Relaxed structures from a DFT study of interstitial Al in Si (Fd-3m)

They can include metastable forms, forms that only their symmetry keeps from distorting, and reference structures, such as a clean host or a free molecule. Many lattices were held, and may come from another functional. Learned potentials proposed many of the starting structures, and made any amorphous part.

A supercell with the defect (1 Al and 64 Si atoms, charge +1), relaxed in r2SCAN:
65
Lattice="10.8884 0 0 0 0 10.8885 0 -10.8885 0" pbc="T T T"
Si 0.591 -10.154 0.626
Si 6.181 -4.853 0.626
Si 6.129 -10.204 0.674
Si 3.4 -7.491 0.679
Si 8.85 -7.483 0.673
Si 0.683 -4.762 0.671
Si 3.404 -2.04 0.654
Si 8.841 -2.044 0.679
Si 4.777 -8.841 2.029
Si 10.186 -8.825 2.045
Si 2.038 -6.133 2.023
Si 7.508 -6.147 2.045
Si 4.834 -3.469 1.972
Si 10.199 -3.407 2.022
Si 7.493 -0.668 2.029
Si 1.976 -0.611 1.972
Si 3.403 -10.182 3.403
Si 8.841 -10.205 3.406
Si 0.679 -7.483 3.401
Si 6.127 -7.492 3.405
Si 3.409 -4.808 3.397
Si 8.85 -4.766 3.401
Si 0.635 -2.035 3.396
Al 3.415 -2.03 3.392
Si 6.152 -2.041 3.403
Si 2.038 -8.829 4.765
Si 7.494 -8.838 4.761
Si 4.782 -6.135 4.767
Si 10.194 -6.139 4.752
Si 1.979 -3.464 4.825
Si 7.505 -3.406 4.765
Si 10.197 -0.662 4.767
Si 4.834 -0.611 4.832
Si 0.681 -10.2 6.122
Si 3.403 -7.484 6.125
Si 8.844 -7.488 6.128
Si 6.133 -4.764 6.122
Si 8.848 -2.041 6.125
Si 6.18 -10.153 6.217
Si 0.623 -4.821 6.184
Si 3.408 -2.037 6.171
Si 4.759 -8.825 7.508
Si 10.211 -8.843 7.482
Si 2.056 -6.14 7.501
Si 7.49 -6.122 7.483
Si 4.782 -3.409 7.495
Si 10.192 -3.388 7.501
Si 2.035 -0.663 7.495
Si 7.508 -0.686 7.508
Si 8.849 -10.203 8.843
Si 0.677 -7.489 8.85
Si 6.13 -7.484 8.844
Si 3.405 -4.766 8.846
Si 8.844 -4.766 8.85
Si 0.678 -2.04 8.846
Si 3.397 -10.206 8.852
Si 6.126 -2.046 8.851
Si 2.045 -8.838 10.2
Si 7.493 -8.841 10.2
Si 4.762 -6.147 10.187
Si 10.211 -6.121 10.204
Si 2.041 -3.404 10.189
Si 7.495 -3.398 10.199
Si 4.776 -0.668 10.198
Si 10.185 -0.683 10.186

A supercell with the defect (1 Al and 64 Si atoms, charge +1), relaxed in HSE06:
65
Lattice="10.8884 0 0 0 0 10.8885 0 -10.8885 0" pbc="T T T"
Si 0.588 -10.152 0.625
Si 6.182 -4.855 0.625
Si 6.129 -10.205 0.675
Si 3.4 -7.492 0.678
Si 8.849 -7.484 0.673
Si 0.683 -4.762 0.672
Si 3.403 -2.041 0.652
Si 8.841 -2.044 0.678
Si 4.777 -8.84 2.029
Si 10.185 -8.824 2.045
Si 2.038 -6.133 2.022
Si 7.509 -6.148 2.045
Si 4.837 -3.472 1.969
Si 10.199 -3.407 2.022
Si 7.494 -0.668 2.029
Si 1.973 -0.608 1.969
Si 3.403 -10.179 3.403
Si 8.84 -10.204 3.406
Si 0.679 -7.482 3.401
Si 6.128 -7.493 3.406
Si 3.409 -4.809 3.397
Si 8.851 -4.766 3.4
Si 0.634 -2.035 3.397
Al 3.415 -2.029 3.392
Si 6.154 -2.042 3.403
Si 2.038 -8.828 4.765
Si 7.494 -8.838 4.761
Si 4.783 -6.135 4.768
Si 10.195 -6.138 4.752
Si 1.976 -3.467 4.828
Si 7.506 -3.407 4.765
Si 10.197 -0.662 4.767
Si 4.837 -0.607 4.835
Si 0.681 -10.201 6.122
Si 3.403 -7.484 6.125
Si 8.845 -7.488 6.127
Si 6.133 -4.764 6.123
Si 8.849 -2.041 6.126
Si 6.182 -10.152 6.219
Si 0.622 -4.822 6.186
Si 3.407 -2.037 6.171
Si 4.758 -8.825 7.508
Si 10.211 -8.843 7.482
Si 2.056 -6.14 7.501
Si 7.49 -6.122 7.483
Si 4.782 -3.409 7.495
Si 10.192 -3.388 7.501
Si 2.035 -0.662 7.495
Si 7.508 -0.687 7.509
Si 8.849 -10.202 8.844
Si 0.678 -7.489 8.85
Si 6.131 -7.484 8.844
Si 3.405 -4.767 8.846
Si 8.844 -4.766 8.85
Si 0.678 -2.039 8.845
Si 3.397 -10.206 8.852
Si 6.127 -2.047 8.852
Si 2.044 -8.838 10.2
Si 7.492 -8.841 10.201
Si 4.761 -6.148 10.187
Si 10.212 -6.121 10.203
Si 2.04 -3.404 10.188
Si 7.495 -3.399 10.199
Si 4.776 -0.668 10.198
Si 10.185 -0.683 10.186

A supercell with the defect (1 Al and 64 Si atoms, charge +1), relaxed in PBEsol:
65
Lattice="10.8884 0 0 0 0 10.8885 0 -10.8885 0" pbc="T T T"
Si 0.581 -10.148 0.622
Si 6.186 -4.862 0.622
Si 6.131 -10.203 0.672
Si 3.4 -7.492 0.681
Si 8.85 -7.482 0.672
Si 0.684 -4.761 0.671
Si 3.405 -2.039 0.658
Si 8.841 -2.044 0.681
Si 4.777 -8.842 2.028
Si 10.182 -8.821 2.048
Si 7.512 -6.151 2.049
Si 2.039 -6.132 2.023
Si 4.84 -3.477 1.965
Si 10.2 -3.406 2.023
Si 7.492 -0.667 2.028
Si 1.967 -0.604 1.965
Si 3.405 -10.186 3.401
Si 8.84 -10.206 3.406
Si 0.68 -7.482 3.4
Si 6.125 -7.492 3.406
Si 3.409 -4.807 3.397
Si 8.851 -4.765 3.401
Si 0.637 -2.034 3.396
Al 3.416 -2.028 3.391
Si 6.148 -2.04 3.401
Si 2.04 -8.829 4.762
Si 7.494 -8.838 4.759
Si 4.782 -6.134 4.767
Si 10.191 -6.142 4.75
Si 1.972 -3.471 4.831
Si 7.505 -3.404 4.762
Si 10.198 -0.662 4.767
Si 4.841 -0.604 4.84
Si 0.682 -10.2 6.121
Si 3.403 -7.483 6.123
Si 8.843 -7.49 6.129
Si 6.134 -4.763 6.121
Si 8.849 -2.041 6.124
Si 6.186 -10.148 6.226
Si 0.616 -4.828 6.192
Si 3.408 -2.037 6.169
Si 4.756 -8.823 7.51
Si 10.212 -8.844 7.482
Si 2.058 -6.143 7.504
Si 7.49 -6.121 7.482
Si 4.782 -3.41 7.493
Si 10.19 -3.386 7.504
Si 2.036 -0.663 7.494
Si 7.511 -0.689 7.511
Si 8.851 -10.202 8.842
Si 6.131 -7.482 8.842
Si 3.405 -4.765 8.845
Si 0.679 -2.039 8.845
Si 3.397 -10.208 8.852
Si 0.676 -7.49 8.851
Si 8.842 -4.767 8.852
Si 6.124 -2.047 8.852
Si 2.047 -8.838 10.2
Si 7.494 -8.839 10.198
Si 4.759 -6.15 10.184
Si 10.212 -6.12 10.204
Si 2.042 -3.402 10.19
Si 7.495 -3.396 10.2
Si 4.776 -0.668 10.199
Si 10.182 -0.686 10.184

A supercell with the defect (1 Al and 64 Si atoms, charge +1), relaxed in RPBE:
65
Lattice="10.8884 0 0 0 0 10.8885 0 -10.8885 0" pbc="T T T"
Si 0.583 -10.148 0.622
Si 6.186 -4.861 0.621
Si 6.13 -10.203 0.673
Si 3.4 -7.491 0.68
Si 8.85 -7.482 0.672
Si 0.684 -4.761 0.671
Si 3.405 -2.039 0.657
Si 8.842 -2.044 0.68
Si 4.777 -8.842 2.028
Si 10.183 -8.822 2.047
Si 2.038 -6.133 2.023
Si 7.51 -6.15 2.048
Si 4.84 -3.477 1.965
Si 10.2 -3.407 2.024
Si 7.493 -0.668 2.029
Si 1.967 -0.604 1.965
Si 3.405 -10.184 3.401
Si 8.84 -10.206 3.406
Si 0.68 -7.482 3.4
Si 6.126 -7.492 3.405
Si 3.409 -4.806 3.397
Si 8.851 -4.765 3.401
Si 0.638 -2.035 3.397
Al 3.415 -2.029 3.392
Si 6.149 -2.04 3.401
Si 2.04 -8.83 4.763
Si 7.494 -8.838 4.759
Si 4.782 -6.134 4.767
Si 10.192 -6.141 4.751
Si 1.972 -3.472 4.832
Si 7.504 -3.404 4.763
Si 10.198 -0.662 4.767
Si 4.841 -0.603 4.839
Si 0.682 -10.2 6.121
Si 3.404 -7.484 6.123
Si 8.844 -7.489 6.129
Si 6.134 -4.762 6.121
Si 8.849 -2.04 6.124
Si 6.186 -10.148 6.224
Si 0.617 -4.827 6.191
Si 3.408 -2.037 6.168
Si 4.756 -8.823 7.51
Si 10.212 -8.844 7.482
Si 2.058 -6.143 7.503
Si 7.49 -6.121 7.482
Si 4.782 -3.409 7.494
Si 10.19 -3.387 7.503
Si 2.036 -0.663 7.494
Si 7.51 -0.688 7.51
Si 8.85 -10.202 8.843
Si 6.131 -7.483 8.842
Si 3.405 -4.765 8.845
Si 0.679 -2.039 8.845
Si 3.397 -10.207 8.851
Si 0.677 -7.489 8.851
Si 8.843 -4.767 8.851
Si 6.125 -2.046 8.852
Si 2.046 -8.838 10.2
Si 7.493 -8.84 10.2
Si 4.76 -6.149 10.185
Si 10.212 -6.12 10.204
Si 2.042 -3.402 10.19
Si 7.495 -3.397 10.199
Si 4.775 -0.668 10.199
Si 10.183 -0.685 10.185
